Relaxed structures from a DFT study of AlClI2 adsorbed on Al-terminated θ-CuAl2(001)

They can include metastable forms and reference structures, such as a clean host or a free molecule. Learned potentials proposed many of the starting structures, and made any amorphous part.

A slab (Al65ClCu24I2), relaxed in rev-vdW-DF2 with the first 48 atoms held:
92
Lattice="12.0884 0 0 0 12.0884 0 0 0 25" pbc="T T F"
Al 3.979 0.957 6
Al 10.023 0.957 6
Al 0.957 2.065 6
Al 7.001 2.065 6
Al 5.088 3.979 6
Al 11.132 3.979 6
Al 2.065 5.088 6
Al 8.11 5.088 6
Al 3.979 7.001 6
Al 10.023 7.001 6
Al 0.957 8.11 6
Al 7.001 8.11 6
Al 5.088 10.023 6
Al 11.132 10.023 6
Al 2.065 11.132 6
Al 8.11 11.132 6
Cu 0 0 7.218
Cu 6.044 0 7.218
Cu 3.022 3.022 7.218
Cu 9.066 3.022 7.218
Cu 0 6.044 7.218
Cu 6.044 6.044 7.218
Cu 3.022 9.066 7.218
Cu 9.066 9.066 7.218
Al 2.065 0.957 8.435
Al 8.11 0.957 8.435
Al 5.088 2.065 8.435
Al 11.132 2.065 8.435
Al 0.957 3.979 8.435
Al 7.001 3.979 8.435
Al 3.979 5.088 8.435
Al 10.023 5.088 8.435
Al 2.065 7.001 8.435
Al 8.11 7.001 8.435
Al 5.088 8.11 8.435
Al 11.132 8.11 8.435
Al 0.957 10.023 8.435
Al 7.001 10.023 8.435
Al 3.979 11.132 8.435
Al 10.023 11.132 8.435
Cu 0 0 9.653
Cu 6.044 0 9.653
Cu 3.022 3.022 9.653
Cu 9.066 3.022 9.653
Cu 0 6.044 9.653
Cu 6.044 6.044 9.653
Cu 3.022 9.066 9.653
Cu 9.066 9.066 9.653
Al 3.985 0.961 10.835
Al 10.011 0.954 10.823
Al 0.962 2.08 10.815
Al 6.994 2.105 10.785
Al 11.152 3.979 10.819
Al 2.086 5.091 10.789
Al 3.97 6.974 10.795
Al 9.989 6.976 10.781
Al 0.94 8.107 10.83
Al 6.997 8.099 10.846
Al 5.101 10.002 10.795
Al 11.13 10.007 10.821
Al 2.079 11.145 10.816
Al 8.114 11.15 10.813
Al 5.108 4.001 10.853
Al 8.093 5.08 10.851
Cu 6.04 0.017 12.119
Cu 3.076 3.03 12.143
Cu 9.105 3.037 12.109
Cu 0.005 6.037 12.124
Cu 6.052 6.041 12.149
Cu 2.992 9.049 12.121
Cu 9.031 9.064 12.133
Cu 12.082 12.086 12.131
Al 5.279 2.203 13.032
Al 9.941 5.207 13.05
Al 2.191 6.854 13.033
Al 2.108 0.918 13.101
Al 8.104 1.001 13.124
Al 11.214 2.127 13.092
Al 1.001 3.976 13.123
Al 5.068 8.125 13.1
Al 11.095 8.096 13.119
Al 0.871 9.954 13.083
Al 6.916 10.001 13.075
Al 3.955 11.133 13.102
Al 9.943 11.197 13.086
Al 7.221 4.101 13.342
Al 4.079 5.017 13.348
Al 8.049 7.078 13.315
Al 7.15 4.759 15.807
I 4.426 4.754 16.11
I 7.658 7.426 16.073
Cl 7.992 3.783 17.507

A slab (Al65ClCu24I2), relaxed in rev-vdW-DF2 with the first 48 atoms held:
92
Lattice="12.0884 0 0 0 12.0884 0 0 0 25" pbc="T T F"
Al 3.979 0.957 6
Al 10.023 0.957 6
Al 0.957 2.065 6
Al 7.001 2.065 6
Al 5.088 3.979 6
Al 11.132 3.979 6
Al 2.065 5.088 6
Al 8.11 5.088 6
Al 3.979 7.001 6
Al 10.023 7.001 6
Al 0.957 8.11 6
Al 7.001 8.11 6
Al 5.088 10.023 6
Al 11.132 10.023 6
Al 2.065 11.132 6
Al 8.11 11.132 6
Cu 0 0 7.218
Cu 6.044 0 7.218
Cu 3.022 3.022 7.218
Cu 9.066 3.022 7.218
Cu 0 6.044 7.218
Cu 6.044 6.044 7.218
Cu 3.022 9.066 7.218
Cu 9.066 9.066 7.218
Al 2.065 0.957 8.435
Al 8.11 0.957 8.435
Al 5.088 2.065 8.435
Al 11.132 2.065 8.435
Al 0.957 3.979 8.435
Al 7.001 3.979 8.435
Al 3.979 5.088 8.435
Al 10.023 5.088 8.435
Al 2.065 7.001 8.435
Al 8.11 7.001 8.435
Al 5.088 8.11 8.435
Al 11.132 8.11 8.435
Al 0.957 10.023 8.435
Al 7.001 10.023 8.435
Al 3.979 11.132 8.435
Al 10.023 11.132 8.435
Cu 0 0 9.653
Cu 6.044 0 9.653
Cu 3.022 3.022 9.653
Cu 9.066 3.022 9.653
Cu 0 6.044 9.653
Cu 6.044 6.044 9.653
Cu 3.022 9.066 9.653
Cu 9.066 9.066 9.653
Al 3.966 0.953 10.821
Al 10.028 0.963 10.835
Al 0.948 2.103 10.787
Al 7.007 2.08 10.817
Al 5.108 3.979 10.82
Al 2.054 5.086 10.847
Al 8.126 5.089 10.791
Al 3.951 6.98 10.78
Al 10.01 6.971 10.792
Al 0.952 8.101 10.842
Al 6.982 8.106 10.83
Al 5.083 10.006 10.823
Al 11.143 10.004 10.797
Al 2.069 11.147 10.817
Al 8.121 11.146 10.817
Al 11.151 4.002 10.856
Cu 12.084 0.017 12.121
Cu 3.063 3.037 12.103
Cu 9.118 3.037 12.149
Cu 0.005 6.047 12.134
Cu 6.047 6.035 12.125
Cu 2.982 9.059 12.144
Cu 9.032 9.052 12.12
Cu 6.036 12.085 12.131
Al 11.308 2.193 13.041
Al 8.231 6.853 13.034
Al 8.146 0.926 13.105
Al 2.06 1.004 13.125
Al 5.165 2.125 13.095
Al 7.038 3.974 13.126
Al 3.889 5.209 13.055
Al 5.044 8.085 13.126
Al 11.106 8.124 13.092
Al 6.907 9.948 13.082
Al 0.866 9.998 13.077
Al 9.991 11.141 13.099
Al 3.897 11.199 13.086
Al 1.153 4.076 13.303
Al 1.989 7.072 13.319
Al 10.134 5.03 13.353
Al 1.216 4.967 15.683
Cl 1.571 7.267 15.685
I 10.6 4.928 16.124
I 2.458 4.021 17.664

A slab (Al65ClCu24I2), relaxed in rev-vdW-DF2 with the first 48 atoms held:
92
Lattice="12.0884 0 0 0 12.0884 0 0 0 25" pbc="T T F"
Al 3.979 0.957 6
Al 10.023 0.957 6
Al 0.957 2.065 6
Al 7.001 2.065 6
Al 5.088 3.979 6
Al 11.132 3.979 6
Al 2.065 5.088 6
Al 8.11 5.088 6
Al 3.979 7.001 6
Al 10.023 7.001 6
Al 0.957 8.11 6
Al 7.001 8.11 6
Al 5.088 10.023 6
Al 11.132 10.023 6
Al 2.065 11.132 6
Al 8.11 11.132 6
Cu 0 0 7.218
Cu 6.044 0 7.218
Cu 3.022 3.022 7.218
Cu 9.066 3.022 7.218
Cu 0 6.044 7.218
Cu 6.044 6.044 7.218
Cu 3.022 9.066 7.218
Cu 9.066 9.066 7.218
Al 2.065 0.957 8.435
Al 8.11 0.957 8.435
Al 5.088 2.065 8.435
Al 11.132 2.065 8.435
Al 0.957 3.979 8.435
Al 7.001 3.979 8.435
Al 3.979 5.088 8.435
Al 10.023 5.088 8.435
Al 2.065 7.001 8.435
Al 8.11 7.001 8.435
Al 5.088 8.11 8.435
Al 11.132 8.11 8.435
Al 0.957 10.023 8.435
Al 7.001 10.023 8.435
Al 3.979 11.132 8.435
Al 10.023 11.132 8.435
Cu 0 0 9.653
Cu 6.044 0 9.653
Cu 3.022 3.022 9.653
Cu 9.066 3.022 9.653
Cu 0 6.044 9.653
Cu 6.044 6.044 9.653
Cu 3.022 9.066 9.653
Cu 9.066 9.066 9.653
Al 3.969 0.934 10.804
Al 10.002 0.936 10.798
Al 0.95 2.066 10.835
Al 6.986 2.083 10.809
Al 5.095 3.975 10.815
Al 11.132 3.972 10.835
Al 2.073 5.095 10.812
Al 8.113 5.109 10.795
Al 3.974 6.996 10.817
Al 10 6.991 10.804
Al 0.953 8.117 10.815
Al 7.009 8.133 10.832
Al 5.111 10.031 10.832
Al 11.149 10.008 10.809
Al 2.087 11.135 10.795
Al 8.101 11.123 10.832
Cu 6.022 0.007 12.124
Cu 3.016 3 12.131
Cu 9.057 3.034 12.126
Cu 12.066 6.038 12.131
Cu 6.048 6.068 12.129
Cu 9.074 9.044 12.124
Cu 3.046 9.07 12.129
Cu 0.012 12.079 12.126
Al 2.208 0.796 13.043
Al 9.862 5.23 13.043
Al 5.223 8.245 13.003
Al 8.134 0.942 13.092
Al 5.125 2.108 13.1
Al 11.141 2.075 13.111
Al 0.908 3.93 13.097
Al 6.976 3.989 13.113
Al 3.944 5.108 13.101
Al 2.086 6.966 13.101
Al 11.175 8.147 13.1
Al 0.967 9.998 13.113
Al 10.008 11.156 13.092
Al 7.178 10.2 13.266
Al 8.004 7.105 13.353
Al 4.084 11.026 13.354
Al 7.098 10.119 15.794
I 7.551 7.446 16.121
I 4.424 10.573 16.121
Cl 8.097 11.119 17.391

A slab (Al65ClCu24I2), relaxed in rev-vdW-DF2 with the first 48 atoms held:
92
Lattice="12.0884 0 0 0 12.0884 0 0 0 25" pbc="T T F"
Al 3.979 0.957 6
Al 10.023 0.957 6
Al 0.957 2.065 6
Al 7.001 2.065 6
Al 5.088 3.979 6
Al 11.132 3.979 6
Al 2.065 5.088 6
Al 8.11 5.088 6
Al 3.979 7.001 6
Al 10.023 7.001 6
Al 0.957 8.11 6
Al 7.001 8.11 6
Al 5.088 10.023 6
Al 11.132 10.023 6
Al 2.065 11.132 6
Al 8.11 11.132 6
Cu 0 0 7.218
Cu 6.044 0 7.218
Cu 3.022 3.022 7.218
Cu 9.066 3.022 7.218
Cu 0 6.044 7.218
Cu 6.044 6.044 7.218
Cu 3.022 9.066 7.218
Cu 9.066 9.066 7.218
Al 2.065 0.957 8.435
Al 8.11 0.957 8.435
Al 5.088 2.065 8.435
Al 11.132 2.065 8.435
Al 0.957 3.979 8.435
Al 7.001 3.979 8.435
Al 3.979 5.088 8.435
Al 10.023 5.088 8.435
Al 2.065 7.001 8.435
Al 8.11 7.001 8.435
Al 5.088 8.11 8.435
Al 11.132 8.11 8.435
Al 0.957 10.023 8.435
Al 7.001 10.023 8.435
Al 3.979 11.132 8.435
Al 10.023 11.132 8.435
Cu 0 0 9.653
Cu 6.044 0 9.653
Cu 3.022 3.022 9.653
Cu 9.066 3.022 9.653
Cu 0 6.044 9.653
Cu 6.044 6.044 9.653
Cu 3.022 9.066 9.653
Cu 9.066 9.066 9.653
Al 3.985 0.966 10.846
Al 9.988 0.964 10.8
Al 0.941 2.07 10.808
Al 5.126 3.939 10.785
Al 11.136 3.963 10.81
Al 2.092 5.085 10.817
Al 8.101 5.081 10.846
Al 3.985 6.976 10.821
Al 10.007 6.988 10.798
Al 0.946 8.122 10.822
Al 6.997 8.126 10.81
Al 5.104 10.021 10.812
Al 11.129 10.027 10.841
Al 2.079 11.149 10.797
Al 8.105 11.165 10.795
Al 7.013 2.057 10.88
Cu 6.022 0.033 12.129
Cu 3.028 2.992 12.124
Cu 9.039 3.047 12.128
Cu 0.029 6.04 12.123
Cu 6.076 6.035 12.133
Cu 3.031 9.041 12.125
Cu 9.072 9.109 12.128
Cu 12.045 12.086 12.127
Al 9.828 11.326 13.037
Al 2.058 0.898 13.089
Al 11.105 2.084 13.119
Al 0.914 3.912 13.086
Al 4.04 5.022 13.133
Al 10.021 5.138 13.089
Al 2.175 6.894 13.073
Al 8.176 7.006 13.084
Al 11.169 8.137 13.098
Al 5.163 8.162 13.083
Al 0.941 9.999 13.104
Al 6.991 10.059 13.12
Al 3.929 11.143 13.092
Al 5.075 2.091 13.256
Al 6.991 4.001 13.272
Al 7.927 1.134 13.398
Cl 7.382 4.322 15.646
Al 7.299 2.006 15.743
I 4.643 1.614 16.052
I 8.552 1.322 17.828

A slab (Al65ClCu24I2), relaxed in rev-vdW-DF2 with the first 48 atoms held:
92
Lattice="12.0884 0 0 0 12.0884 0 0 0 25" pbc="T T F"
Al 3.979 0.957 6
Al 10.023 0.957 6
Al 0.957 2.065 6
Al 7.001 2.065 6
Al 5.088 3.979 6
Al 11.132 3.979 6
Al 2.065 5.088 6
Al 8.11 5.088 6
Al 3.979 7.001 6
Al 10.023 7.001 6
Al 0.957 8.11 6
Al 7.001 8.11 6
Al 5.088 10.023 6
Al 11.132 10.023 6
Al 2.065 11.132 6
Al 8.11 11.132 6
Cu 0 0 7.218
Cu 6.044 0 7.218
Cu 3.022 3.022 7.218
Cu 9.066 3.022 7.218
Cu 0 6.044 7.218
Cu 6.044 6.044 7.218
Cu 3.022 9.066 7.218
Cu 9.066 9.066 7.218
Al 2.065 0.957 8.435
Al 8.11 0.957 8.435
Al 5.088 2.065 8.435
Al 11.132 2.065 8.435
Al 0.957 3.979 8.435
Al 7.001 3.979 8.435
Al 3.979 5.088 8.435
Al 10.023 5.088 8.435
Al 2.065 7.001 8.435
Al 8.11 7.001 8.435
Al 5.088 8.11 8.435
Al 11.132 8.11 8.435
Al 0.957 10.023 8.435
Al 7.001 10.023 8.435
Al 3.979 11.132 8.435
Al 10.023 11.132 8.435
Cu 0 0 9.653
Cu 6.044 0 9.653
Cu 3.022 3.022 9.653
Cu 9.066 3.022 9.653
Cu 0 6.044 9.653
Cu 6.044 6.044 9.653
Cu 3.022 9.066 9.653
Cu 9.066 9.066 9.653
Al 9.977 0.926 10.766
Al 0.928 2.08 10.787
Al 5.115 3.948 10.781
Al 11.129 3.972 10.822
Al 2.068 5.089 10.822
Al 8.11 5.097 10.81
Al 3.964 6.976 10.794
Al 10.011 6.986 10.815
Al 0.944 8.112 10.814
Al 6.975 8.141 10.784
Al 11.147 10.008 10.801
Al 8.075 11.138 10.842
Al 2.088 11.166 10.766
Al 3.998 0.968 10.896
Al 6.989 2.046 10.858
Al 5.089 10.05 10.881
Cu 2.99 3.014 12.115
Cu 9.052 3.037 12.122
Cu 12.082 6.034 12.137
Cu 6.039 6.053 12.092
Cu 3.016 9.019 12.098
Cu 9.098 9.056 12.108
Cu 12.051 12.078 12.083
Cu 5.986 0.03 12.364
Al 9.945 11.195 13.011
Al 1.994 0.947 13.082
Al 11.115 2.049 13.086
Al 0.879 3.91 13.09
Al 6.95 3.964 13.068
Al 3.984 5.081 13.092
Al 9.95 5.158 13.089
Al 2.116 6.926 13.094
Al 8.089 7.014 13.108
Al 5.111 8.116 13.08
Al 11.209 8.162 13.088
Al 7.048 9.897 13.147
Al 0.96 10.031 13.099
Al 3.724 11.089 13.14
Al 8.178 1.027 13.236
Al 5.008 2.233 13.257
Al 5.867 11.949 14.833
Cl 4.584 1.707 15.537
I 8.006 0.697 16.172
I 4.472 10.166 16.166
